Relaxed point defects in LaAl3O6 (C2/c)

Each is one defect in a periodic cell, named by the atoms that it adds and removes. Nearby atoms may have rearranged, and its site needn't be the most stable one. Unless it was free, the lattice is the bulk crystal's, which may come from another functional.

Cl in place of one O atom (Al24ClLa8O47, charge +1), loosely relaxed in r2SCAN:
80
Lattice="-10.7848 0 0.0197 -3.0137 8.8877 5.4524 3.0137 8.8877 -5.4524" pbc="T T T"
O -7.148 8.163 -4.514
Al -0.656 8.362 -4.481
La 2.004 10.348 -4.257
Al -8.497 7.126 -4.092
O 0.904 8.132 -3.694
Al -5.557 8.325 -3.712
O -1.765 8.246 -3.058
O -4.903 6.929 -2.874
O 0.361 11.339 -2.886
Cl -7.4 12.532 -2.803
O -8.186 6.356 -2.605
O -2.775 10.789 -2.625
O -0.61 5.106 -2.403
O -5.898 9.444 -2.359
Al -7.559 4.963 -1.8
Al -2.148 9.412 -1.768
O -8.638 9.601 -1.753
O -3.248 5.155 -1.665
O -3.299 13.984 -1.727
La -4.684 2.848 -1.403
Al -4.648 6.162 -1.367
Al -10.009 10.612 -1.362
Al -7.711 14.243 -1.36
La -9.963 7.273 -1.311
La -4.547 11.592 -1.308
Al -4.636 15.049 -1.337
O -6.022 5.158 -0.977
Al -7.056 9.385 -0.982
O -0.594 9.59 -0.957
Al -1.712 13.817 -0.959
Al -1.658 4.96 -0.915
O -6.084 14.209 -0.822
O -8.708 5.024 -0.432
O -3.319 9.546 -0.382
O -3.2 0.668 -0.277
O -6.478 1.964 -0.146
O -0.951 6.309 -0.059
O -6.408 10.765 -0.121
O -8.915 14.195 -0.128
O -1.141 15.242 -0.134
O -4.368 7.006 0.097
O -9.736 11.514 0.073
O -4.263 15.889 0.106
O -9.824 2.47 0.164
O -7.462 8.229 0.334
O -2.062 12.667 0.349
O -2.045 3.79 0.374
O -7.389 17.163 0.376
Al -8.937 3.805 0.751
Al -3.722 8.391 0.913
O -4.768 3.743 0.962
O -10.126 8.197 1.03
O -4.749 12.591 0.986
Al -9.134 12.861 1.006
Al -6.168 11.628 1.34
Al -6.12 2.712 1.358
La -6.103 6.075 1.395
Al -11.52 7.22 1.404
La -11.516 10.571 1.366
La -5.964 15.018 1.527
O -2.147 8.209 1.675
O -7.534 12.645 1.714
O -7.542 3.67 1.755
Al -3.204 3.897 1.765
Al -8.543 8.363 1.789
Al -3.185 12.818 1.773
O -4.823 8.224 2.37
O -10.217 12.644 2.418
O -7.931 6.943 2.609
O -2.513 11.466 2.628
O -5.918 10.775 2.815
O -11.294 6.483 2.946
O -3.605 5.059 3.066
O -8.892 9.499 3.121
Al -5.246 9.41 3.634
O -11.628 9.617 3.706
La -2.486 7.313 3.98
Al -13.019 10.59 4.086
O -3.639 9.584 4.346
Al -10.064 9.399 4.504

Cl in place of one O atom (Al24ClLa8O47, charge -1), loosely relaxed in r2SCAN:
80
Lattice="-10.7848 0 0.0197 -3.0137 8.8877 5.4524 3.0137 8.8877 -5.4524" pbc="T T T"
O -7.206 8.077 -4.425
Al -0.63 8.344 -4.414
La 2.065 10.333 -4.268
Al 2.218 7.006 -4.096
Al -5.6 8.305 -3.701
O 0.898 8.05 -3.595
O -1.849 8.32 -3.096
O 0.283 11.231 -2.996
O -4.871 6.987 -2.833
O -8.304 6.026 -2.685
O -2.745 10.887 -2.536
Cl -7.497 12.334 -2.496
O -0.608 4.968 -2.384
O -5.958 9.467 -2.387
O -0.491 13.866 -2.343
Al -7.594 4.604 -1.916
O -8.662 9.562 -1.762
O -3.291 13.977 -1.787
O -3.258 5.182 -1.666
Al -2.179 9.426 -1.745
La -4.789 2.899 -1.491
Al 0.726 10.577 -1.464
La -4.655 11.619 -1.438
Al -7.676 14.224 -1.439
Al -4.674 6.163 -1.345
Al -4.545 15.102 -1.294
La -9.768 7.209 -1.162
O -6.058 5.125 -1.121
Al -7.087 9.406 -0.976
Al -1.684 13.84 -1.012
Al -1.655 4.967 -0.923
O -0.632 9.613 -0.919
O -6.042 14.29 -0.897
O -3.401 9.467 -0.433
O -3.115 0.587 -0.241
O -0.998 6.4 -0.163
O -1.174 15.329 -0.231
O -9.668 11.525 -0.076
O -8.828 14.265 -0.143
O -6.192 1.706 -0.017
O -6.316 10.649 -0.04
O -4.528 6.985 0.145
O -9.969 2.696 0.164
Al -8.691 3.911 0.217
O -4.195 15.81 0.221
O -8.755 5.677 0.347
O -7.581 8.266 0.32
O -7.495 17.106 0.334
O -2.022 3.851 0.405
O -1.943 12.768 0.373
Al -8.98 12.827 0.841
O -4.768 3.786 0.918
Al -3.786 8.37 0.916
O -4.664 12.57 0.877
O -10.195 8.251 1.109
La -6.435 6.02 1.237
Al -0.789 7.204 1.34
Al -6.046 2.69 1.372
La -11.372 10.572 1.402
Al -6.033 11.604 1.352
La -6.013 15.01 1.496
O -7.555 3.565 1.58
O -7.38 12.684 1.571
Al -3.207 3.885 1.746
O -2.197 8.173 1.674
Al -3.129 12.795 1.724
Al -8.591 8.412 1.823
O -9.943 12.477 2.266
O -4.83 8.329 2.377
O -2.534 11.347 2.483
O -7.799 7.206 2.784
O -11.315 6.442 2.881
O -5.885 10.87 2.906
O -9.007 9.625 3.057
Al -5.202 9.454 3.667
O -11.646 9.672 3.791
La -2.427 7.388 4.006
Al -12.996 10.752 4.084
O -3.579 9.653 4.362
Al -10.071 9.392 4.531

Cl in place of one O atom (Al24ClLa8O47, atomic moments summing to 0.4 μB), loosely relaxed in r2SCAN:
80
Lattice="-10.7848 0 0.0197 -3.0137 8.8877 5.4524 3.0137 8.8877 -5.4524" pbc="T T T"
O -7.147 8.204 -4.542
Al -0.65 8.349 -4.46
Al 2.281 7.16 -4.173
La 2.036 10.378 -4.236
O 0.907 8.126 -3.667
Al -5.563 8.317 -3.724
O -1.797 8.277 -3.076
O -4.879 6.954 -2.858
O 0.316 11.288 -2.897
O -8.108 6.325 -2.737
O -2.846 10.799 -2.651
O -0.645 5.068 -2.432
O -5.939 9.417 -2.361
Cl -7.563 12.214 -2.275
Al -7.49 4.955 -1.893
Al -2.165 9.438 -1.78
O -3.267 5.137 -1.673
O -8.669 9.507 -1.696
O -3.299 13.946 -1.721
La -4.732 2.882 -1.444
Al 0.761 10.571 -1.386
La -4.649 11.557 -1.383
Al -7.743 14.2 -1.377
Al -4.628 6.187 -1.35
La -9.878 7.177 -1.304
Al -4.603 15.043 -1.303
O -5.998 5.175 -0.995
Al -7.066 9.31 -0.957
Al -1.695 13.848 -0.967
Al -1.67 4.955 -0.928
O -0.634 9.61 -0.929
O -6.103 14.273 -0.853
O -8.697 5.002 -0.649
O -3.345 9.551 -0.405
O -3.209 0.629 -0.275
O -6.437 1.938 -0.155
O -1.037 6.385 -0.165
O -1.168 15.344 -0.226
O -8.917 14.231 -0.097
O -6.317 10.568 -0.002
O -4.365 7.016 0.124
O -9.727 11.489 0.058
O -9.882 2.627 0.232
O -4.215 15.821 0.173
O -7.496 8.109 0.311
O -2.049 3.818 0.399
O -1.96 12.746 0.392
O -7.394 17.159 0.365
Al -9.11 4.121 0.794
Al -3.705 8.416 0.911
O -4.694 12.543 0.917
O -4.796 3.747 0.957
O -10.123 8.139 1.032
Al -9.085 12.835 0.959
Al -6.187 2.747 1.333
La -6.109 6.064 1.394
Al -11.523 7.153 1.363
La -11.463 10.532 1.412
Al -6.095 11.587 1.351
La -5.977 15.002 1.505
O -7.464 12.632 1.625
O -7.611 3.716 1.687
O -2.112 8.221 1.653
Al -3.15 12.811 1.745
Al -3.228 3.871 1.767
Al -8.548 8.329 1.79
O -4.768 8.289 2.39
O -10.078 12.579 2.425
O -2.465 11.479 2.625
O -7.788 7.061 2.706
O -11.367 6.41 2.915
O -5.886 10.842 2.885
O -3.606 5.044 3.054
O -8.967 9.517 3.062
Al -5.228 9.447 3.667
O -11.66 9.659 3.776
La -2.462 7.404 3.96
Al -13.004 10.71 4.158
O -3.629 9.68 4.38
Al -10.072 9.406 4.504

Cl in place of one O atom (Al24ClLa8O47, charge +1), relaxed in HSE06:
80
Lattice="-10.7848 0 0.0197 -3.0137 8.8877 5.4524 3.0137 8.8877 -5.4524" pbc="T T T"
O -7.15 8.16 -4.515
Al -0.654 8.357 -4.48
La 2.003 10.342 -4.257
Al -8.499 7.127 -4.09
O 0.905 8.135 -3.69
Al -5.559 8.317 -3.71
O -1.765 8.249 -3.057
O -4.889 6.929 -2.874
O 0.378 11.34 -2.888
Cl -7.385 12.533 -2.801
O -8.203 6.357 -2.601
O -2.787 10.789 -2.625
O -0.612 5.095 -2.406
O -5.9 9.434 -2.358
Al -7.556 4.971 -1.801
Al -2.147 9.418 -1.77
O -8.637 9.6 -1.757
O -3.242 5.162 -1.667
O -3.298 13.989 -1.729
La -4.688 2.851 -1.405
Al -4.646 6.164 -1.364
Al -10.007 10.611 -1.361
Al -7.712 14.246 -1.363
La -9.964 7.276 -1.305
La -4.549 11.584 -1.31
Al -4.638 15.049 -1.334
O -6.022 5.164 -0.972
Al -7.057 9.39 -0.981
O -0.597 9.596 -0.954
Al -1.711 13.827 -0.959
Al -1.654 4.972 -0.912
O -6.091 14.222 -0.815
O -8.708 5.009 -0.436
O -3.32 9.541 -0.384
O -3.193 0.661 -0.273
O -6.469 1.967 -0.149
O -0.939 6.322 -0.066
O -6.395 10.762 -0.122
O -8.914 14.184 -0.132
O -1.129 15.25 -0.139
O -4.379 7.006 0.103
O -9.746 11.505 0.081
O -4.273 15.887 0.112
O -9.837 2.458 0.167
O -7.466 8.237 0.336
O -2.064 12.677 0.348
O -2.041 3.8 0.374
O -7.397 17.179 0.377
Al -8.931 3.785 0.738
Al -3.721 8.387 0.912
O -4.762 3.737 0.957
O -10.123 8.191 1.029
O -4.746 12.581 0.977
Al -9.135 12.852 1.005
Al -6.168 11.627 1.339
Al -6.118 2.714 1.357
La -6.1 6.078 1.393
Al -11.521 7.222 1.405
La -11.507 10.568 1.37
La -5.966 15.02 1.526
O -2.151 8.205 1.681
O -7.538 12.638 1.717
O -7.546 3.665 1.753
Al -3.201 3.893 1.764
Al -8.542 8.355 1.793
Al -3.187 12.806 1.772
O -4.822 8.234 2.37
O -10.212 12.65 2.422
O -7.913 6.941 2.608
O -2.503 11.455 2.62
O -5.931 10.784 2.822
O -11.31 6.484 2.95
O -3.609 5.059 3.06
O -8.898 9.496 3.118
Al -5.253 9.418 3.631
O -11.631 9.623 3.7
La -2.482 7.324 3.983
Al -13.026 10.586 4.085
O -3.647 9.584 4.349
Al -10.069 9.407 4.502

Cl in place of one O atom (Al24ClLa8O47, atomic moments summing to 0.4 μB), relaxed in HSE06:
80
Lattice="-10.7848 0 0.0197 -3.0137 8.8877 5.4524 3.0137 8.8877 -5.4524" pbc="T T T"
O -7.148 8.21 -4.539
Al -0.641 8.346 -4.459
Al 2.285 7.159 -4.165
La 2.034 10.382 -4.241
O 0.91 8.123 -3.658
Al -5.565 8.327 -3.719
O -1.8 8.286 -3.086
O -4.864 6.974 -2.855
O 0.322 11.285 -2.91
O -8.106 6.34 -2.718
O -2.858 10.799 -2.644
O -0.638 5.056 -2.431
O -5.944 9.427 -2.358
Cl -7.549 12.201 -2.271
Al -7.484 4.96 -1.893
Al -2.166 9.439 -1.785
O -3.254 5.155 -1.689
O -8.673 9.514 -1.7
O -3.292 13.959 -1.735
La -4.717 2.891 -1.428
Al -4.62 6.193 -1.354
Al 0.758 10.58 -1.392
La -4.652 11.545 -1.38
Al -7.733 14.201 -1.389
La -9.855 7.187 -1.282
Al -4.596 15.049 -1.307
O -5.982 5.167 -1.009
Al -7.074 9.322 -0.956
Al -1.696 13.852 -0.966
Al -1.663 4.965 -0.932
O -0.64 9.626 -0.932
O -6.098 14.287 -0.855
O -8.674 5.012 -0.628
O -3.351 9.536 -0.414
O -3.187 0.625 -0.27
O -6.416 1.942 -0.155
O -1.013 6.388 -0.171
O -1.15 15.339 -0.22
O -8.889 14.228 -0.093
O -6.31 10.567 -0.001
O -4.383 7.009 0.131
O -9.736 11.493 0.055
O -9.898 2.632 0.221
O -4.22 15.824 0.174
O -7.51 8.118 0.307
O -2.065 3.829 0.391
O -1.979 12.747 0.385
O -7.405 17.181 0.366
Al -9.108 4.11 0.795
Al -3.706 8.408 0.909
O -4.705 12.54 0.91
O -4.801 3.753 0.968
O -10.125 8.145 1.037
Al -9.082 12.83 0.957
Al -6.187 2.746 1.339
La -6.129 6.058 1.381
Al -11.523 7.154 1.361
La -11.461 10.54 1.402
Al -6.1 11.584 1.356
La -5.988 15.016 1.496
O -7.473 12.616 1.645
O -7.617 3.702 1.696
O -2.116 8.212 1.654
Al -3.161 12.805 1.741
Al -3.229 3.875 1.772
Al -8.552 8.333 1.797
O -4.766 8.29 2.387
O -10.096 12.592 2.409
O -2.471 11.464 2.605
O -7.776 7.068 2.701
O -11.378 6.407 2.913
O -5.891 10.842 2.891
O -3.597 5.038 3.066
O -8.965 9.521 3.065
Al -5.221 9.446 3.662
O -11.656 9.674 3.766
La -2.454 7.404 3.961
Al -13.009 10.713 4.147
O -3.623 9.674 4.379
Al -10.074 9.422 4.504

Cl in place of one O atom (Al24ClLa8O47, charge -1), loosely relaxed in HSE06:
80
Lattice="-10.7848 0 0.0197 -3.0137 8.8877 5.4524 3.0137 8.8877 -5.4524" pbc="T T T"
O -7.205 8.077 -4.428
Al -0.619 8.342 -4.416
La 2.069 10.336 -4.26
Al 2.223 7.005 -4.096
Al -5.6 8.301 -3.699
O 0.905 8.047 -3.592
O -1.837 8.319 -3.097
O 0.298 11.232 -2.997
O -4.857 6.989 -2.835
O -8.306 6.032 -2.679
O -2.758 10.88 -2.542
Cl -7.483 12.337 -2.485
O -0.62 4.964 -2.389
O -5.962 9.458 -2.383
O -0.503 13.858 -2.344
Al -7.593 4.606 -1.92
Al -2.177 9.425 -1.751
O -8.663 9.56 -1.762
O -3.296 13.981 -1.79
O -3.258 5.189 -1.664
La -4.793 2.896 -1.493
Al 0.729 10.578 -1.463
La -4.658 11.607 -1.44
Al -7.675 14.233 -1.437
Al -4.674 6.169 -1.344
Al -4.548 15.106 -1.293
O -6.054 5.125 -1.128
La -9.76 7.207 -1.143
Al -7.089 9.41 -0.973
Al -1.69 13.841 -1.011
Al -1.656 4.97 -0.921
O -0.638 9.629 -0.918
O -6.048 14.306 -0.884
O -3.4 9.452 -0.443
O -3.095 0.585 -0.234
O -0.99 6.403 -0.169
O -1.162 15.322 -0.23
O -9.672 11.518 -0.07
O -8.831 14.256 -0.147
O -6.186 1.711 -0.028
O -6.308 10.648 -0.042
O -9.974 2.695 0.163
Al -8.694 3.909 0.213
O -4.548 6.983 0.152
O -4.196 15.812 0.222
O -8.758 5.671 0.349
O -7.587 8.269 0.319
O -7.502 17.122 0.338
O -2.025 3.861 0.408
O -1.952 12.771 0.371
Al -8.977 12.821 0.838
O -4.766 3.776 0.911
Al -3.788 8.363 0.912
O -4.664 12.558 0.876
O -10.198 8.254 1.106
La -6.458 6.021 1.231
Al -0.786 7.201 1.337
Al -6.049 2.687 1.366
La -11.364 10.572 1.406
Al -6.037 11.6 1.353
La -6.004 15.015 1.498
O -7.551 3.57 1.577
O -7.382 12.682 1.575
Al -3.21 3.88 1.746
O -2.202 8.158 1.674
Al -3.132 12.791 1.725
Al -8.595 8.406 1.824
O -9.947 12.483 2.26
O -4.814 8.341 2.38
O -2.518 11.354 2.483
O -7.794 7.202 2.779
O -11.329 6.442 2.884
O -5.895 10.872 2.91
O -9.012 9.621 3.054
Al -5.198 9.461 3.667
O -11.647 9.676 3.783
La -2.431 7.39 4.009
Al -12.993 10.755 4.083
O -3.574 9.66 4.366
Al -10.076 9.399 4.53
